Relaxed point defects in RuAsTe (P21/c)

Each is one defect in a periodic cell, named by the atoms that it adds and removes. Nearby atoms may have rearranged, and its site needn't be the most stable one. Unless it was free, the lattice is the bulk crystal's, which may come from another functional.

One interstitial Te atom (As24Ru24Te25, charge +5, atomic moments summing to 0.9 μB), loosely relaxed in r2SCAN+rVV10:
73
Lattice="1.2732 0 11.7728 8.9206 -6.3089 -5.9021 8.9206 6.3089 -5.9021" pbc="T T T"
As 16.444 -0.914 -10.8
Te 14.705 0.786 -9.66
Ru 14.43 -0.061 -7.123
As 16.432 1.113 -7.031
Te 13.413 2.381 -6.704
Te 10.782 3.918 -5.168
Te 10.774 -2.351 -5.132
As 7.552 -0.899 -4.892
As 13.893 -0.907 -4.92
Ru 9.77 0.052 -4.701
Ru 16.125 0.1 -4.695
Ru 13.15 -3.096 -4.169
Ru 6.793 3.202 -4.158
Ru 13.16 3.208 -4.188
Ru 6.804 -3.085 -4.147
As 9.026 -4.028 -3.996
As 8.998 2.22 -3.988
Te 12.16 0.797 -3.76
Te 5.813 0.795 -3.722
Te 9.494 5.308 -2.494
Te 9.5 -0.771 -2.192
Te 15.861 -0.797 -2.173
As 6.253 -2.214 -1.962
As 12.701 -2.186 -2.006
As 6.25 4.032 -1.957
As 12.645 4.027 -1.988
Ru 8.48 -3.174 -1.771
Ru 8.479 3.048 -1.758
Ru 11.896 -0.058 -1.238
Ru 18.252 -0.077 -1.201
Ru 5.509 -0.042 -1.21
As 7.729 0.868 -1.027
As 14.113 0.906 -1.028
Te 10.889 -3.832 -0.816
Te 10.866 2.327 -0.815
Te 4.502 2.371 -0.794
Te 9.598 6.169 0.104
Te 14.6 -2.373 0.764
Te 8.223 -2.325 0.755
Te 8.145 3.764 0.819
As 4.985 -0.908 0.989
As 11.382 -0.879 0.978
Ru 0.85 0.077 1.145
Ru 13.6 0.038 1.18
Ru 7.203 0.054 1.202
Ru 10.617 -3.035 1.728
Ru 10.643 3.147 1.73
As 6.451 -4.017 1.935
As 12.848 -4.034 1.927
As 6.361 2.148 1.996
As 12.87 2.188 1.952
Te 3.225 0.796 2.134
Te 9.608 0.753 2.158
Te 9.503 -5.207 2.477
Te 6.944 -0.793 3.727
Te 13.306 -0.794 3.698
As 10.092 4.032 3.949
As 10.11 -2.209 3.962
Ru 5.94 -3.204 4.149
Ru 12.31 -3.2 4.123
Ru 5.93 3.089 4.148
Ru 12.311 3.08 4.119
Ru 2.958 -0.097 4.67
Ru 9.334 -0.048 4.673
As 5.201 0.908 4.892
As 11.558 0.9 4.866
Te 8.316 -3.917 5.146
Te 8.328 2.358 5.092
Te 5.724 -2.399 6.669
As 2.857 -1.267 6.933
Ru 4.704 0.061 7.096
Te 4.408 -0.789 9.636
As 2.66 0.913 10.75

Ru in place of one As atom (As23Ru25Te24, charge +1, atomic moments summing to 1.9 μB), loosely relaxed in r2SCAN+rVV10:
72
Lattice="1.2732 0 11.7728 8.9206 -6.3089 -5.9021 8.9206 6.3089 -5.9021" pbc="T T T"
As 16.481 -0.916 -10.816
Te 14.737 0.788 -9.624
Ru 14.476 -0.029 -7.085
Ru 16.797 0.826 -7.064
Te 13.442 2.387 -6.685
Te 10.776 -2.356 -5.113
Te 10.775 3.947 -5.131
As 7.551 -0.9 -4.894
As 13.909 -0.9 -4.893
Ru 16.14 0.093 -4.772
Ru 9.771 0.059 -4.693
Ru 6.793 -3.096 -4.156
Ru 13.17 -3.092 -4.169
Ru 6.798 3.216 -4.162
Ru 13.167 3.223 -4.175
As 9.007 -4.057 -3.98
As 9.015 2.247 -3.963
Te 5.792 0.795 -3.739
Te 12.16 0.803 -3.742
Te 9.509 -0.781 -2.171
Te 15.865 -0.794 -2.188
Te 9.527 5.486 -2.195
As 6.244 -2.223 -1.963
As 12.645 -2.245 -1.963
As 12.657 4.065 -1.96
As 6.28 4.058 -1.95
Ru 8.444 -3.249 -1.734
Ru 8.492 3.068 -1.747
Ru 11.899 -0.054 -1.225
Ru 18.258 -0.056 -1.248
Ru 5.513 -0.041 -1.217
As 7.741 0.893 -1.009
As 14.112 0.908 -1.021
Te 10.868 -3.958 -0.794
Te 4.512 2.378 -0.791
Te 10.893 2.362 -0.799
Te 8.215 -2.367 0.796
Te 14.6 -2.365 0.762
Te 8.227 3.929 0.77
As 5.001 -0.895 0.993
As 11.383 -0.906 0.985
Ru 0.852 0.058 1.188
Ru 7.22 0.058 1.201
Ru 13.602 0.054 1.192
Ru 10.619 -3.096 1.724
Ru 10.623 3.21 1.716
As 12.838 -4.057 1.928
As 6.455 -4.046 1.922
As 6.464 2.244 1.94
As 12.84 2.243 1.928
Te 9.612 -5.517 2.136
Te 9.621 0.789 2.147
Te 3.243 0.793 2.151
Te 6.948 -0.787 3.722
Te 13.312 -0.793 3.711
As 10.097 -2.242 3.931
As 10.1 4.06 3.925
Ru 5.945 -3.214 4.14
Ru 12.31 -3.208 4.137
Ru 5.937 3.096 4.144
Ru 12.316 3.096 4.133
Ru 2.987 -0.062 4.675
Ru 9.341 -0.053 4.668
As 5.196 0.903 4.885
As 11.56 0.91 4.873
Te 8.334 -3.944 5.089
Te 8.337 2.368 5.088
Te 5.674 -2.367 6.662
As 2.459 -0.914 6.882
Ru 4.669 0.057 7.091
Te 4.39 -0.784 9.607
As 2.638 0.907 10.762

Ru in place of one As atom (As23Ru25Te24, charge +3), loosely relaxed in r2SCAN+rVV10:
72
Lattice="1.2732 0 11.7728 8.9206 -6.3089 -5.9021 8.9206 6.3089 -5.9021" pbc="T T T"
As 16.506 -0.924 -10.811
Te 14.782 0.81 -9.63
Ru 14.496 -0.023 -7.058
Ru 16.762 0.783 -7.095
Te 13.439 2.39 -6.674
Te 10.795 -2.351 -5.104
Te 10.789 3.947 -5.118
As 7.564 -0.894 -4.884
As 13.9 -0.897 -4.878
Ru 16.173 0.141 -4.843
Ru 9.787 0.058 -4.676
Ru 13.19 -3.09 -4.159
Ru 6.815 3.221 -4.15
Ru 13.181 3.218 -4.163
Ru 6.819 -3.089 -4.145
As 9.032 -4.046 -3.995
As 9.03 2.248 -3.953
Te 5.809 0.796 -3.729
Te 12.167 0.809 -3.717
Te 9.524 -0.79 -2.156
Te 15.882 -0.789 -2.185
Te 9.552 5.477 -2.194
As 6.256 -2.228 -1.956
As 12.663 -2.242 -1.953
As 12.67 4.062 -1.951
As 6.276 4.041 -1.941
Ru 8.434 -3.334 -1.703
Ru 8.508 3.086 -1.736
Ru 11.916 -0.053 -1.203
Ru 18.271 -0.053 -1.239
Ru 5.536 -0.047 -1.207
As 7.761 0.893 -1
As 14.124 0.914 -1.003
Te 10.887 -3.967 -0.783
Te 4.525 2.367 -0.779
Te 10.91 2.365 -0.786
Te 8.242 -2.361 0.799
Te 14.618 -2.365 0.775
Te 8.249 3.928 0.79
As 5.017 -0.897 1.002
As 11.404 -0.906 1.001
Ru 0.87 0.061 1.204
Ru 7.238 0.058 1.207
Ru 13.629 0.055 1.224
Ru 10.628 -3.098 1.729
Ru 10.639 3.219 1.727
As 12.855 -4.06 1.937
As 6.464 -4.037 1.948
As 12.854 2.242 1.946
As 6.482 2.245 1.954
Te 9.634 -5.514 2.155
Te 3.265 0.795 2.157
Te 9.638 0.79 2.158
Te 6.964 -0.783 3.733
Te 13.321 -0.793 3.724
As 10.115 -2.238 3.938
As 10.112 4.061 3.939
Ru 12.328 -3.208 4.145
Ru 5.95 3.103 4.15
Ru 12.325 3.096 4.146
Ru 5.962 -3.212 4.152
Ru 3 -0.061 4.684
Ru 9.36 -0.05 4.679
As 5.214 0.907 4.897
As 11.57 0.916 4.892
Te 8.348 -3.938 5.094
Te 8.348 2.365 5.097
Te 5.69 -2.368 6.675
As 2.479 -0.914 6.892
Ru 4.69 0.056 7.099
Te 4.407 -0.787 9.617
As 2.656 0.904 10.771

Ru in place of one As atom (As23Ru25Te24, charge -1), loosely relaxed in r2SCAN+rVV10:
72
Lattice="1.2732 0 11.7728 8.9206 -6.3089 -5.9021 8.9206 6.3089 -5.9021" pbc="T T T"
As 16.496 -0.904 -10.795
Te 14.768 0.782 -9.568
Ru 14.429 -0.06 -7.075
Ru 16.878 0.88 -7.022
Te 13.467 2.363 -6.676
Te 10.79 -2.358 -5.107
Te 10.793 3.95 -5.118
As 7.57 -0.9 -4.889
As 13.928 -0.897 -4.882
Ru 9.786 0.068 -4.69
Ru 16.127 0.074 -4.731
Ru 6.808 -3.099 -4.157
Ru 13.18 -3.1 -4.153
Ru 6.815 3.218 -4.15
Ru 13.185 3.225 -4.169
As 9.018 -4.068 -3.965
As 9.031 2.254 -3.951
Te 5.812 0.799 -3.731
Te 12.179 0.799 -3.734
Te 9.523 -0.772 -2.171
Te 15.88 -0.798 -2.182
Te 9.515 5.536 -2.16
As 6.271 -2.233 -1.955
As 12.672 4.066 -1.957
As 12.644 -2.259 -1.945
As 6.301 4.082 -1.935
Ru 8.484 -3.209 -1.751
Ru 8.506 3.075 -1.739
Ru 11.908 -0.05 -1.22
Ru 18.277 -0.061 -1.235
Ru 5.535 -0.047 -1.212
As 7.757 0.901 -1.002
As 14.134 0.899 -1.01
Te 10.853 -3.985 -0.772
Te 4.531 2.375 -0.78
Te 10.906 2.368 -0.793
Te 8.231 -2.369 0.8
Te 14.616 -2.357 0.774
Te 8.239 3.945 0.775
As 5.016 -0.895 0.997
As 11.401 -0.911 0.988
Ru 0.874 0.054 1.189
Ru 7.234 0.06 1.211
Ru 13.615 0.054 1.198
Ru 10.633 -3.102 1.734
Ru 10.638 3.208 1.727
As 6.469 -4.061 1.922
As 12.852 -4.059 1.933
As 12.858 2.239 1.939
As 6.477 2.251 1.949
Te 9.616 -5.525 2.135
Te 3.253 0.788 2.166
Te 9.636 0.789 2.152
Te 6.965 -0.788 3.73
Te 13.331 -0.796 3.717
As 10.112 -2.247 3.94
As 10.119 4.063 3.933
Ru 5.96 -3.216 4.146
Ru 12.324 -3.211 4.142
Ru 12.333 3.097 4.143
Ru 5.952 3.095 4.159
Ru 3.019 -0.072 4.686
Ru 9.355 -0.052 4.673
As 5.211 0.906 4.894
As 11.58 0.905 4.873
Te 8.347 -3.951 5.095
Te 8.353 2.37 5.1
Te 5.689 -2.37 6.669
As 2.475 -0.909 6.888
Ru 4.693 0.054 7.106
Te 4.412 -0.787 9.617
As 2.652 0.905 10.763

Ru in place of one As atom (As23Ru25Te24, charge -3), loosely relaxed in r2SCAN+rVV10:
72
Lattice="1.2732 0 11.7728 8.9206 -6.3089 -5.9021 8.9206 6.3089 -5.9021" pbc="T T T"
As 16.495 -0.888 -10.805
Te 14.774 0.796 -9.579
Ru 14.354 -0.092 -7.14
Te 13.47 2.34 -6.69
Te 10.778 -2.365 -5.124
Te 10.786 3.953 -5.133
As 7.569 -0.905 -4.906
As 13.922 -0.894 -4.927
Ru 9.778 0.073 -4.709
Ru 16.073 0.03 -4.561
Ru 6.807 -3.095 -4.184
Ru 13.166 -3.096 -4.165
Ru 6.809 3.212 -4.167
Ru 13.167 3.219 -4.173
As 9.02 2.249 -3.962
As 9.018 -4.081 -3.935
Te 5.815 0.797 -3.733
Te 12.166 0.789 -3.749
Te 9.5 -0.786 -2.183
Te 9.477 5.504 -2.228
Te 15.879 -0.793 -2.12
As 6.32 -2.254 -1.953
As 12.645 -2.249 -1.964
As 6.281 4.088 -1.96
As 12.642 4.068 -1.965
Ru 8.53 -3.153 -1.782
Ru 8.485 3.078 -1.753
Ru 5.527 -0.061 -1.214
Ru 18.276 -0.062 -1.247
Ru 11.901 -0.047 -1.228
As 7.744 0.901 -1.006
As 14.12 0.907 -1.003
Te 10.803 -3.964 -0.771
Te 4.523 2.365 -0.787
Te 10.884 2.363 -0.805
Ru 8.624 -5.587 -0.514
Te 8.216 -2.37 0.771
Te 14.609 -2.352 0.775
Te 8.225 3.979 0.765
As 5.001 -0.901 0.992
As 11.393 -0.893 0.988
Ru 0.875 0.065 1.151
Ru 7.215 0.061 1.207
Ru 13.606 0.069 1.199
Ru 10.642 -3.072 1.733
Ru 10.628 3.215 1.711
As 6.447 -4.075 1.95
As 12.847 -4.055 1.919
As 12.846 2.25 1.93
As 6.467 2.261 1.942
Te 9.635 -5.505 2.073
Te 9.617 0.802 2.14
Te 3.23 0.795 2.159
Te 6.945 -0.79 3.72
Te 13.336 -0.784 3.71
As 10.109 -2.238 3.934
As 10.112 4.07 3.918
Ru 12.327 -3.199 4.126
Ru 12.322 3.097 4.135
Ru 5.935 -3.203 4.154
Ru 5.939 3.099 4.161
Ru 2.98 -0.068 4.676
Ru 9.34 -0.047 4.657
As 5.182 0.907 4.88
As 11.571 0.906 4.861
Te 8.346 -3.95 5.076
Te 8.342 2.371 5.088
Te 5.69 -2.365 6.669
As 2.493 -0.907 6.899
Ru 4.707 0.062 7.088
Te 4.415 -0.791 9.606
As 2.653 0.913 10.741

Ru in place of one As atom (As23Ru25Te24, charge +2, atomic moments summing to 0.9 μB), loosely relaxed in r2SCAN+rVV10:
72
Lattice="1.2732 0 11.7728 8.9206 -6.3089 -5.9021 8.9206 6.3089 -5.9021" pbc="T T T"
As 16.499 -0.918 -10.805
Te 14.759 0.795 -9.619
Ru 14.483 -0.01 -7.07
Ru 16.773 0.801 -7.113
Te 13.437 2.393 -6.674
Te 10.797 -2.351 -5.1
Te 10.788 3.948 -5.115
As 7.568 -0.896 -4.881
As 13.92 -0.892 -4.884
Ru 16.169 0.114 -4.818
Ru 9.789 0.061 -4.68
Ru 13.193 -3.085 -4.161
Ru 13.181 3.22 -4.163
Ru 6.815 -3.092 -4.145
Ru 6.813 3.22 -4.148
As 9.028 -4.049 -3.985
As 9.028 2.248 -3.95
Te 5.809 0.794 -3.729
Te 12.175 0.806 -3.723
Te 9.524 -0.783 -2.157
Te 15.879 -0.796 -2.189
Te 9.554 5.477 -2.175
As 6.251 -2.227 -1.956
As 12.659 -2.243 -1.953
As 6.288 4.056 -1.938
As 12.675 4.063 -1.949
Ru 8.436 -3.306 -1.703
Ru 8.511 3.076 -1.731
Ru 11.915 -0.054 -1.211
Ru 18.27 -0.054 -1.237
Ru 5.534 -0.045 -1.206
As 7.759 0.894 -0.997
As 14.127 0.908 -1.011
Te 10.892 -3.97 -0.785
Te 4.528 2.376 -0.782
Te 10.913 2.362 -0.784
Te 8.236 -2.363 0.8
Te 14.614 -2.365 0.772
Te 8.251 3.926 0.791
As 5.016 -0.896 1.004
As 11.402 -0.906 0.997
Ru 0.869 0.062 1.205
Ru 7.235 0.056 1.212
Ru 13.622 0.054 1.205
Ru 10.628 -3.096 1.729
Ru 10.64 3.212 1.731
As 12.853 -4.058 1.94
As 6.463 -4.048 1.935
As 12.857 2.242 1.94
As 6.483 2.245 1.953
Te 9.629 -5.518 2.146
Te 3.266 0.798 2.158
Te 9.637 0.787 2.157
Te 6.968 -0.787 3.734
Te 13.323 -0.795 3.718
As 10.112 -2.24 3.94
As 10.114 4.062 3.939
Ru 5.965 -3.216 4.148
Ru 12.324 -3.208 4.148
Ru 12.33 3.1 4.143
Ru 5.95 3.097 4.153
Ru 3.011 -0.062 4.684
Ru 9.36 -0.049 4.681
As 5.219 0.904 4.899
As 11.571 0.916 4.887
Te 8.349 -3.94 5.097
Te 8.349 2.369 5.099
Te 5.691 -2.366 6.674
As 2.477 -0.914 6.892
Ru 4.688 0.058 7.102
Te 4.406 -0.781 9.62
As 2.651 0.904 10.773

Ru in place of one As atom (As23Ru25Te24, charge -2, atomic moments summing to 1 μB), loosely relaxed in r2SCAN+rVV10:
72
Lattice="1.2732 0 11.7728 8.9206 -6.3089 -5.9021 8.9206 6.3089 -5.9021" pbc="T T T"
As 16.482 -0.896 -10.811
Te 14.775 0.795 -9.579
Ru 14.356 -0.088 -7.139
Te 13.47 2.344 -6.691
Te 10.779 -2.359 -5.121
Te 10.786 3.948 -5.133
As 7.561 -0.9 -4.906
As 13.944 -0.898 -4.926
Ru 9.771 0.071 -4.7
Ru 16.115 0.025 -4.573
Ru 6.811 -3.09 -4.174
Ru 13.167 -3.098 -4.168
Ru 6.803 3.21 -4.162
Ru 13.169 3.214 -4.173
As 9.018 2.249 -3.957
As 9.018 -4.079 -3.947
Te 12.173 0.782 -3.755
Te 5.805 0.795 -3.732
Te 9.498 -0.792 -2.18
Te 9.462 5.505 -2.236
Te 15.873 -0.793 -2.12
As 6.298 -2.247 -1.956
As 12.659 -2.237 -1.974
As 6.277 4.089 -1.958
As 12.644 4.064 -1.966
Ru 8.508 -3.179 -1.78
Ru 8.485 3.077 -1.749
Ru 5.521 -0.056 -1.213
Ru 18.271 -0.064 -1.244
Ru 11.902 -0.047 -1.232
As 7.742 0.896 -1.007
As 14.117 0.914 -1.006
Te 10.845 -3.94 -0.777
Te 4.521 2.369 -0.789
Te 10.884 2.362 -0.807
Ru 8.638 -5.53 -0.552
Te 8.22 -2.368 0.776
Te 14.608 -2.356 0.772
Te 8.218 3.957 0.778
As 5.003 -0.905 0.996
As 11.399 -0.889 0.987
Ru 0.868 0.055 1.159
Ru 7.218 0.058 1.206
Ru 13.612 0.068 1.196
Ru 10.647 -3.067 1.732
Ru 10.626 3.217 1.711
As 6.454 -4.076 1.944
As 12.85 -4.052 1.928
As 12.848 2.249 1.93
As 6.461 2.251 1.94
Te 9.644 -5.493 2.107
Te 9.62 0.801 2.142
Te 3.23 0.792 2.153
Te 6.948 -0.787 3.723
Te 13.336 -0.79 3.709
As 10.108 -2.238 3.934
As 10.108 4.066 3.923
Ru 5.941 -3.201 4.15
Ru 12.321 -3.203 4.133
Ru 12.32 3.096 4.133
Ru 5.944 3.096 4.157
Ru 2.968 -0.067 4.67
Ru 9.346 -0.047 4.659
As 5.179 0.906 4.879
As 11.576 0.903 4.866
Te 8.346 -3.946 5.083
Te 8.342 2.366 5.093
Te 5.688 -2.365 6.668
As 2.478 -0.911 6.887
Ru 4.691 0.061 7.092
Te 4.408 -0.791 9.606
As 2.649 0.909 10.747

Ru in place of one Te atom (As24Ru25Te23, charge +4), relaxed in r2SCAN+rVV10:
72
Lattice="1.2732 0 11.7728 8.9206 -6.3089 -5.9021 8.9206 6.3089 -5.9021" pbc="T T T"
As 16.459 -0.928 -10.834
Te 14.723 0.785 -9.658
Ru 14.465 -0.028 -7.138
As 16.697 0.914 -6.937
Te 13.463 2.38 -6.714
Te 10.788 3.914 -5.134
As 13.903 -0.899 -4.955
As 7.51 -0.905 -4.941
Ru 9.779 -0.062 -4.766
Ru 16.136 0.058 -4.731
Ru 6.828 -3.09 -4.185
Ru 13.006 -3.071 -4.242
Ru 6.802 3.188 -4.181
Ru 13.169 3.209 -4.186
As 9.023 -4.115 -4.07
Ru 10.6 -2.322 -3.961
As 9.028 2.237 -3.961
Te 12.182 0.775 -3.768
Te 5.794 0.783 -3.747
Te 15.844 -0.787 -2.201
Te 9.505 5.509 -2.181
Te 9.549 -0.747 -2.115
As 6.311 -2.245 -1.988
As 6.286 4.078 -1.986
As 12.655 4.064 -1.973
As 12.588 -2.231 -1.92
Ru 8.618 -3.173 -1.838
Ru 8.489 3.068 -1.757
Ru 18.258 -0.066 -1.257
Ru 5.535 -0.049 -1.217
Ru 11.896 -0.033 -1.203
As 14.12 0.914 -1.017
As 7.658 0.988 -0.968
Te 4.503 2.374 -0.809
Te 10.898 2.385 -0.794
Te 10.916 -3.961 -0.749
Te 8.245 -2.362 0.763
Te 14.592 -2.364 0.776
Te 8.219 3.95 0.779
As 5.002 -0.91 0.984
As 11.385 -0.897 1.02
Ru 0.841 0.021 1.174
Ru 7.219 0.058 1.186
Ru 13.601 0.064 1.2
Ru 10.62 3.213 1.718
Ru 10.62 -3.088 1.755
As 6.465 -4.064 1.915
As 6.411 2.246 1.916
As 12.835 2.249 1.924
As 12.836 -4.061 1.972
Te 9.611 -5.522 2.133
Te 3.217 0.764 2.138
Te 9.613 0.793 2.143
Te 6.954 -0.788 3.715
Te 13.337 -0.8 3.758
As 10.099 4.069 3.915
As 10.135 -2.263 3.985
Ru 5.951 -3.203 4.123
Ru 5.896 3.1 4.101
Ru 12.321 3.102 4.133
Ru 12.366 -3.233 4.168
Ru 2.972 -0.056 4.676
Ru 9.356 -0.053 4.679
As 11.557 0.917 4.826
As 5.184 0.904 4.876
Te 8.335 -3.949 5.061
Te 8.307 2.383 5.06
Te 5.673 -2.369 6.655
As 2.459 -0.912 6.886
Ru 4.678 0.054 7.089
Te 4.403 -0.801 9.605
As 2.64 0.886 10.739

Ru in place of one Te atom (As24Ru25Te23, charge -2), relaxed in r2SCAN+rVV10:
72
Lattice="1.2732 0 11.7728 8.9206 -6.3089 -5.9021 8.9206 6.3089 -5.9021" pbc="T T T"
As 16.484 -0.896 -10.782
Te 14.73 0.803 -9.623
Ru 14.437 -0.048 -7.107
As 16.654 0.918 -6.911
Te 13.439 2.38 -6.687
Ru 10.76 -2.471 -5.123
Te 10.761 3.937 -5.102
As 7.576 -0.925 -4.898
As 13.889 -0.914 -4.91
Ru 9.772 0.01 -4.7
Ru 16.132 0.053 -4.696
Ru 6.793 -3.087 -4.164
Ru 13.121 -3.098 -4.169
Ru 6.793 3.219 -4.153
Ru 13.167 3.215 -4.167
As 9.201 -3.861 -4.063
As 9 2.219 -3.952
Te 12.167 0.769 -3.755
Te 5.796 0.789 -3.735
Te 9.52 -0.821 -2.201
Te 15.857 -0.798 -2.181
Te 9.484 5.534 -2.179
As 12.616 -2.25 -1.987
As 6.294 -2.242 -1.957
As 12.644 4.061 -1.958
As 6.267 4.065 -1.943
Ru 8.497 -3.206 -1.728
Ru 8.482 3.097 -1.741
Ru 11.889 -0.054 -1.215
Ru 18.253 -0.055 -1.233
Ru 5.517 -0.045 -1.212
As 7.745 0.894 -1.016
As 14.103 0.902 -1.008
Te 10.888 -3.945 -0.788
Te 4.477 2.38 -0.769
Te 10.878 2.362 -0.799
Te 8.231 -2.368 0.783
Te 14.591 -2.368 0.767
Te 8.215 3.938 0.779
As 4.995 -0.896 1.002
As 11.383 -0.914 0.994
Ru 0.858 0.059 1.208
Ru 7.218 0.053 1.202
Ru 13.598 0.055 1.203
Ru 10.624 -3.101 1.737
Ru 10.616 3.207 1.727
As 6.462 -4.06 1.945
As 6.43 2.247 1.924
As 12.834 2.244 1.936
As 12.849 -4.063 1.955
Te 9.611 -5.52 2.154
Te 3.224 0.801 2.168
Te 9.614 0.78 2.151
Te 6.947 -0.792 3.724
Te 13.307 -0.792 3.754
As 10.096 4.062 3.938
As 10.129 -2.259 4.003
Ru 12.311 3.098 4.143
Ru 5.936 -3.216 4.157
Ru 12.305 -3.219 4.153
Ru 5.937 3.093 4.151
Ru 2.969 -0.059 4.685
Ru 9.338 -0.057 4.663
As 5.183 0.906 4.887
As 11.56 0.9 4.886
Te 8.334 -3.946 5.108
Te 8.334 2.362 5.096
Te 5.68 -2.372 6.679
As 2.453 -0.91 6.893
Ru 4.67 0.049 7.095
Te 4.387 -0.779 9.623
As 2.623 0.932 10.8

Ru in place of one Te atom (As24Ru25Te23, charge +1, atomic moments summing to 1 μB), loosely relaxed in r2SCAN+rVV10:
72
Lattice="1.2732 0 11.7728 8.9206 -6.3089 -5.9021 8.9206 6.3089 -5.9021" pbc="T T T"
As 16.483 -0.912 -10.797
Te 14.734 0.791 -9.644
Ru 14.444 -0.043 -7.125
As 16.67 0.91 -6.919
Te 13.444 2.382 -6.7
Ru 10.759 -2.469 -5.102
Te 10.769 3.925 -5.108
As 7.559 -0.949 -4.933
As 13.92 -0.894 -4.918
Ru 9.888 -0.183 -4.788
Ru 16.146 0.051 -4.709
Ru 6.819 -3.099 -4.171
Ru 13.055 -3.062 -4.197
Ru 6.808 3.195 -4.164
Ru 13.165 3.215 -4.176
As 9.125 -3.948 -4.027
As 9.027 2.227 -3.952
Te 12.201 0.76 -3.761
Te 5.818 0.777 -3.738
Te 9.524 -0.817 -2.187
Te 15.861 -0.788 -2.185
Te 9.491 5.523 -2.18
As 6.291 -2.243 -1.959
As 12.619 -2.235 -1.97
As 6.283 4.073 -1.958
As 12.646 4.063 -1.962
Ru 8.487 3.086 -1.75
Ru 8.506 -3.206 -1.747
Ru 18.263 -0.052 -1.237
Ru 5.518 -0.049 -1.217
Ru 11.889 -0.047 -1.222
As 7.735 0.904 -1.024
As 14.107 0.91 -1.018
Te 10.886 -3.944 -0.784
Te 4.497 2.389 -0.787
Te 10.883 2.37 -0.799
Te 8.237 -2.372 0.781
Te 14.599 -2.366 0.768
Te 8.213 3.938 0.772
As 5.003 -0.903 0.991
As 11.382 -0.901 0.995
Ru 0.858 0.048 1.201
Ru 7.221 0.053 1.188
Ru 13.598 0.062 1.194
Ru 10.641 -3.094 1.748
Ru 10.62 3.215 1.72
As 6.467 -4.064 1.934
As 6.428 2.243 1.922
As 12.838 2.256 1.926
As 12.847 -4.064 1.953
Te 9.618 -5.518 2.149
Te 9.613 0.796 2.14
Te 3.226 0.781 2.157
Te 6.944 -0.785 3.715
Te 13.334 -0.782 3.727
As 10.092 4.068 3.925
As 10.102 -2.251 3.973
Ru 5.941 -3.21 4.142
Ru 5.925 3.099 4.124
Ru 12.308 3.101 4.144
Ru 12.318 -3.168 4.201
Ru 2.97 -0.053 4.68
Ru 9.344 -0.061 4.664
As 11.549 0.916 4.838
As 5.182 0.911 4.879
Te 8.326 -3.948 5.088
Te 8.331 2.37 5.085
Te 5.682 -2.371 6.667
As 2.458 -0.904 6.887
Ru 4.682 0.053 7.093
Te 4.394 -0.779 9.612
As 2.635 0.918 10.786

Ru in place of one Te atom (As24Ru25Te23, charge +3, atomic moments summing to 0.9 μB), relaxed in r2SCAN+rVV10:
72
Lattice="1.2732 0 11.7728 8.9206 -6.3089 -5.9021 8.9206 6.3089 -5.9021" pbc="T T T"
As 16.46 -0.928 -10.825
Te 14.72 0.784 -9.656
Ru 14.461 -0.03 -7.138
As 16.691 0.914 -6.94
Te 13.462 2.383 -6.711
Te 10.783 3.916 -5.131
As 13.908 -0.896 -4.951
As 7.522 -0.92 -4.937
Ru 9.793 -0.066 -4.751
Ru 16.14 0.062 -4.727
Ru 6.809 -3.097 -4.187
Ru 13.027 -3.069 -4.238
Ru 6.799 3.187 -4.178
Ru 13.169 3.216 -4.186
As 9.015 -4.109 -4.062
Ru 10.603 -2.332 -4.016
As 9.025 2.23 -3.965
Te 12.188 0.781 -3.766
Te 5.797 0.778 -3.747
Te 15.844 -0.785 -2.201
Te 9.505 5.51 -2.183
Te 9.542 -0.752 -2.114
As 6.313 -2.24 -1.985
As 6.286 4.077 -1.976
As 12.655 4.067 -1.972
As 12.588 -2.233 -1.93
Ru 8.613 -3.172 -1.839
Ru 8.492 3.081 -1.756
Ru 18.258 -0.065 -1.252
Ru 5.533 -0.054 -1.223
Ru 11.895 -0.036 -1.206
As 14.117 0.915 -1.014
As 7.678 0.972 -0.987
Te 4.506 2.375 -0.81
Te 10.897 2.383 -0.795
Te 10.913 -3.959 -0.746
Te 8.245 -2.36 0.762
Te 14.59 -2.364 0.774
Te 8.217 3.95 0.772
As 5.005 -0.905 0.983
As 11.382 -0.895 1.018
Ru 0.842 0.022 1.183
Ru 7.221 0.06 1.183
Ru 13.597 0.062 1.201
Ru 10.62 3.217 1.717
Ru 10.626 -3.087 1.758
As 6.464 -4.061 1.917
As 6.416 2.249 1.91
As 12.834 2.249 1.924
As 12.838 -4.063 1.973
Te 9.611 -5.517 2.142
Te 3.22 0.771 2.133
Te 9.612 0.798 2.144
Te 6.954 -0.788 3.71
Te 13.332 -0.803 3.757
As 10.094 4.067 3.917
As 10.14 -2.264 3.991
Ru 5.949 -3.203 4.125
Ru 5.9 3.099 4.104
Ru 12.316 3.101 4.134
Ru 12.364 -3.237 4.171
Ru 2.971 -0.053 4.669
Ru 9.352 -0.059 4.675
As 11.551 0.918 4.838
As 5.183 0.904 4.873
Te 8.332 -3.947 5.065
Te 8.31 2.375 5.067
Te 5.669 -2.368 6.653
As 2.454 -0.906 6.881
Ru 4.675 0.054 7.089
Te 4.403 -0.8 9.604
As 2.64 0.886 10.75
